Relaxed structures: K(110) on Ti2N(111) (anti-rutile structure)

The metal film is strained to fit the substrate, and the learned potential PET-MAD placed it. DFT then relaxed the substrate's upper half and the film's two nearest planes, with the rest of the film rigid.

The strained film alone (24 K atoms), relaxed in r2SCAN+rVV10:
24
Lattice="7.3538 5.5568 0 -8.398 11.1137 0 0 0 32.4026" pbc="T T F"
K 3.214 3.929 15.726
K -0.972 6.332 15.742
K -4.982 9.253 15.748
K -0.525 1.197 15.803
K 2.484 9.429 15.865
K -1.475 12.245 15.895
K 2.378 6.472 19.432
K -1.563 9.223 19.381
K -5.492 12.167 19.374
K -1.359 3.745 19.493
K 2.011 12.157 19.492
K -1.878 15.04 19.478
K 2.51 3.809 23.171
K -1.515 6.587 23.171
K 6.186 6.587 23.171
K -5.54 9.366 23.171
K 2.161 9.366 23.171
K -1.863 12.144 23.171
K -1.341 3.809 26.92
K 2.336 6.587 26.92
K -1.689 9.366 26.92
K -5.714 12.144 26.92
K 1.987 12.144 26.92
K -2.037 14.923 26.92

The substrate's slab alone (32 N and 64 Ti atoms), relaxed in r2SCAN+rVV10:
96
Lattice="7.3538 5.5568 0 -8.398 11.1137 0 0 0 32.4026" pbc="T T F"
N 1.325 1.003 5.5
N -2.874 6.56 5.5
N 2.902 6.56 5.5
N -1.297 12.117 5.5
Ti -1.248 7.767 5.558
Ti 4.528 7.767 5.558
Ti -5.447 13.324 5.558
Ti 0.329 13.324 5.558
Ti 0.097 2.614 5.78
Ti -1.684 4.924 5.756
Ti 4.093 4.924 5.756
Ti -4.102 8.171 5.78
Ti 1.674 8.171 5.78
Ti -5.883 10.481 5.756
Ti -0.106 10.481 5.756
Ti -2.525 13.728 5.78
Ti 1.266 5.348 5.913
Ti 7.042 5.348 5.913
Ti -2.933 10.905 5.913
Ti 2.843 10.905 5.913
N -1.577 3.179 6.795
N 4.2 3.179 6.795
N -5.776 8.736 6.795
N 0.001 8.736 6.795
Ti 1.385 1.049 7.736
Ti -2.813 6.606 7.736
Ti 2.963 6.606 7.736
Ti -1.236 12.163 7.736
Ti 2.548 3.717 7.915
N 1.295 5.35 7.95
N 7.071 5.35 7.95
Ti 0.072 7.018 7.94
Ti 5.849 7.018 7.94
Ti -1.651 9.274 7.915
Ti 4.126 9.274 7.915
N -2.904 10.907 7.95
N 2.872 10.907 7.95
Ti -4.127 12.575 7.94
Ti 1.65 12.575 7.94
Ti -0.073 14.831 7.915
Ti -0.355 4.132 8.15
Ti 5.421 4.132 8.15
Ti -4.554 9.689 8.15
Ti 1.222 9.689 8.15
N 2.622 1.981 9.091
N -1.577 7.538 9.091
N 4.199 7.538 9.091
N 0 13.095 9.091
Ti 1.422 5.349 10.008
Ti -2.777 10.906 10.008
Ti 2.999 10.906 10.008
Ti -1.2 16.462 10.008
Ti 0.917 2.487 10.158
N -0.259 4.174 10.229
N 5.518 4.174 10.229
Ti -3.282 8.044 10.158
Ti 2.495 8.044 10.158
N -4.458 9.731 10.229
N 1.319 9.731 10.229
Ti -1.704 13.601 10.158
Ti -1.465 5.869 10.333
Ti 4.311 5.869 10.333
Ti -5.664 11.426 10.333
Ti 0.112 11.426 10.333
Ti -1.979 3.015 10.402
Ti 3.797 3.015 10.402
Ti -6.178 8.572 10.402
Ti -0.402 8.572 10.402
N 0.916 0.872 11.376
N -3.283 6.428 11.376
N 2.493 6.428 11.376
N -1.705 11.985 11.376
Ti -0.898 1.288 12.313
Ti -0.188 4.096 12.278
Ti -5.097 6.845 12.313
Ti 0.68 6.845 12.313
Ti -4.387 9.653 12.278
Ti 1.39 9.653 12.278
Ti -3.519 12.402 12.313
Ti -2.809 15.21 12.278
Ti -2.886 4.781 12.496
Ti 2.89 4.781 12.496
Ti -7.085 10.338 12.496
Ti -1.309 10.338 12.496
Ti 2.164 1.948 12.594
N -1.899 3.03 12.611
N 3.877 3.03 12.611
Ti -2.035 7.505 12.594
Ti 3.741 7.505 12.594
N -6.098 8.586 12.611
N -0.322 8.586 12.611
Ti -0.458 13.062 12.594
N -1.055 5.795 12.672
N 4.721 5.795 12.672
N -5.254 11.352 12.672
N 0.522 11.352 12.672

The strained film alone (24 K atoms), relaxed in r2SCAN+rVV10:
24
Lattice="7.3538 5.5568 0 -8.398 11.1137 0 0 0 32.4026" pbc="T T F"
K 2.592 3.759 14.849
K -1.432 6.538 14.849
K 6.269 6.538 14.849
K -5.458 9.316 14.849
K 2.244 9.316 14.849
K -1.781 12.095 14.849
K -1.259 3.759 18.598
K 2.418 6.538 18.598
K -1.607 9.316 18.598
K -5.632 12.095 18.598
K 2.07 12.095 18.598
K -1.955 14.873 18.598
K 2.592 3.759 22.347
K -1.432 6.538 22.347
K 6.269 6.538 22.347
K -5.458 9.316 22.347
K 2.244 9.316 22.347
K -1.781 12.095 22.347
K -1.259 3.759 26.096
K 2.418 6.538 26.096
K -1.607 9.316 26.096
K -5.632 12.095 26.096
K 2.07 12.095 26.096
K -1.955 14.873 26.096
